Relaxed crystal structures

Y4Zn2As2O5 (R-3m), relaxed in r2SCAN:
{"group": "R-3m", "cell": {"a": 3.847, "c": 47.864}, "sites": [["Y", "6c", 0, 0, 0.0798], ["Y", "6c", 0, 0, 0.1951], ["Zn", "6c", 0, 0, 0.3154], ["As", "6c", 0, 0, 0.3702], ["O", "6c", 0, 0, 0.242], ["O", "6c", 0, 0, 0.1271], ["O", "3b", 0, 0, 0.5]]}

Lu3Zn2P3O2 (P3m1), relaxed in r2SCAN:
{"group": "P3m1", "cell": {"a": 3.853, "c": 13.189}, "sites": [["Lu", "1a", 0, 0, 0], ["O", "1c", "2/3", "1/3", 0.0362], ["O", "1a", 0, 0, 0.1629], ["Lu", "1c", "2/3", "1/3", 0.2082], ["P", "1b", "1/3", "2/3", 0.3475], ["Lu", "1a", 0, 0, 0.4589], ["P", "1c", "2/3", "1/3", 0.5954], ["Zn", "1b", "1/3", "2/3", 0.658], ["Zn", "1c", "2/3", "1/3", 0.793], ["P", "1b", "1/3", "2/3", 0.8471]]}

YZnAsO (P63mc), relaxed in r2SCAN:
{"group": "P6_3mc", "cell": {"a": 3.934, "c": 10.559}, "sites": [["Y", "2b", "1/3", "2/3", 0.2667], ["Zn", "2a", 0, 0, 0.0028], ["As", "2b", "2/3", "1/3", 0.0738], ["O", "2a", 0, 0, 0.3124]]}

YZnPO (P63mc), relaxed in r2SCAN:
{"group": "P6_3mc", "cell": {"a": 3.862, "c": 20.474}, "sites": [["Y", "2a", 0, 0, 0], ["O", "2b", "2/3", "1/3", 0.0273], ["O", "2a", 0, 0, 0.1112], ["Y", "2b", "2/3", "1/3", 0.1378], ["P", "2b", "1/3", "2/3", 0.2393], ["Zn", "2b", "2/3", "1/3", 0.282], ["Zn", "2b", "1/3", "2/3", 0.364], ["P", "2b", "2/3", "1/3", 0.4032]]}

YZnPO (R-3m), relaxed in r2SCAN:
{"group": "R-3m", "cell": {"a": 3.848, "c": 31.082}, "sites": [["Y", "6c", 0, 0, 0.2122], ["Zn", "6c", 0, 0, 0.3077], ["P", "6c", 0, 0, 0.388], ["O", "6c", 0, 0, 0.1386]]}
